Relaxed structures: Fm-3m SrSe(100) on Pnnm In4Te3(010)

3 cells of SrSe(100) on 1 of In4Te3(010), with [011] along [001]; the film is strained by +0.7% and −3.2% in the plane and +0.6% along its normal. The learned potential PET-MAD placed the film on the substrate, for up to three pairs of terminations. DFT then relaxed up to 6 Å on each side of the interface, with the rest of the substrate held and the rest of the film rigid, and the same atoms of each slab alone.

The interface (24 In, 18 Se, 18 Sr and 18 Te atoms), relaxed in r2SCAN+rVV10:
78
Lattice="4.45 0 0 0 12.8343 0 0 0 60.48" pbc="T T F"
Te 4.448 8.245 7.866
In 4.447 11.348 8.288
In 2.222 8.19 9.625
Te 2.225 10.954 10.646
In 2.232 6.761 12.019
Te 2.233 1.772 12.417
In 4.448 10.904 12.614
Te 0.005 8.155 13.384
In 2.22 4.37 13.539
In 0.011 0.576 13.884
Te 0 4.62 15.411
Te 2.225 10.923 15.723
In 2.225 7.755 15.795
In 0 1.874 16.348
In 0 10.96 17.512
Te 2.225 1.911 18.136
In 2.225 5.079 18.064
Te 0 8.214 18.448
In 0 12.512 19.829
In 2.225 8.41 20.318
Te 0 4.664 20.485
Te 2.225 11.081 21.263
In 0 1.993 21.43
In 2.225 6.095 21.92
Te 2.225 1.797 23.3
Te 0 8.328 23.612
In 0 11.496 23.684
In 2.225 4.543 24.237
In 2.225 8.291 25.4
In 0 1.338 25.953
Te 0 4.506 26.025
Te 2.225 11.037 26.337
In 2.226 7.006 27.901
In 0 10.803 28.179
Te 2.225 1.89 28.351
In 2.224 4.588 29.372
Te 0 8.264 29.353
In 0 0.4 29.598
Te 4.45 4.629 31.302
In 4.448 1.826 31.96
Te 2.223 1.51 33.696
In 2.213 4.54 34.016
Se 0.007 4.212 36.728
Se 0.007 8.505 36.913
Sr 2.232 2.001 37.007
Sr 2.232 6.42 36.975
Sr 2.232 10.643 36.973
Se 0.007 12.744 36.993
Sr 0.007 4.206 40.031
Se 2.232 6.333 40.042
Sr 0.007 8.494 40.048
Se 2.232 2.086 40.074
Se 2.232 10.617 40.073
Sr 0.007 12.754 40.072
Sr 2.232 2.065 43.188
Se 0.007 4.204 43.188
Sr 2.232 6.343 43.188
Se 0.007 8.482 43.188
Sr 2.232 10.622 43.188
Se 0.007 12.761 43.188
Se 2.232 2.065 46.333
Sr 0.007 4.204 46.333
Se 2.232 6.343 46.333
Sr 0.007 8.482 46.333
Se 2.232 10.622 46.333
Sr 0.007 12.761 46.333
Sr 2.236 2.07 49.479
Se 0.008 4.208 49.453
Sr 2.236 6.348 49.479
Se 0.008 8.487 49.453
Sr 2.236 10.626 49.479
Se 0.008 12.765 49.453
Sr 0.008 4.21 52.528
Sr 0.008 8.488 52.528
Sr 0.008 12.766 52.528
Se 2.233 2.071 52.611
Se 2.233 6.349 52.611
Se 2.233 10.627 52.611

The strained slab of Fm-3m SrSe(100) alone (18 Se and 18 Sr atoms), relaxed in r2SCAN+rVV10:
36
Lattice="4.45 0 0 0 12.8343 0 0 0 28.8" pbc="T T F"
Sr 2.235 2.051 6.632
Se 0.01 4.192 6.551
Sr 2.234 6.331 6.632
Se 0.007 8.47 6.553
Sr 2.233 10.608 6.632
Se 0.009 12.747 6.551
Se 2.234 2.05 9.705
Sr 0.011 4.188 9.679
Se 2.232 6.328 9.706
Sr 0.009 8.466 9.68
Se 2.232 10.607 9.708
Sr 0.007 12.745 9.68
Sr 2.232 2.048 12.826
Se 0.007 4.187 12.826
Sr 2.232 6.326 12.826
Se 0.007 8.465 12.826
Sr 2.232 10.604 12.826
Se 0.007 12.743 12.826
Se 2.232 2.048 15.971
Sr 0.007 4.187 15.971
Se 2.232 6.326 15.971
Sr 0.007 8.465 15.971
Se 2.232 10.604 15.971
Sr 0.007 12.743 15.971
Sr 2.236 2.052 19.117
Se 0.008 4.191 19.091
Sr 2.236 6.33 19.117
Se 0.008 8.469 19.091
Sr 2.236 10.608 19.117
Se 0.008 12.747 19.091
Se 2.233 2.053 22.249
Sr 0.008 4.192 22.167
Se 2.233 6.331 22.249
Sr 0.008 8.47 22.167
Se 2.233 10.609 22.249
Sr 0.008 12.748 22.167
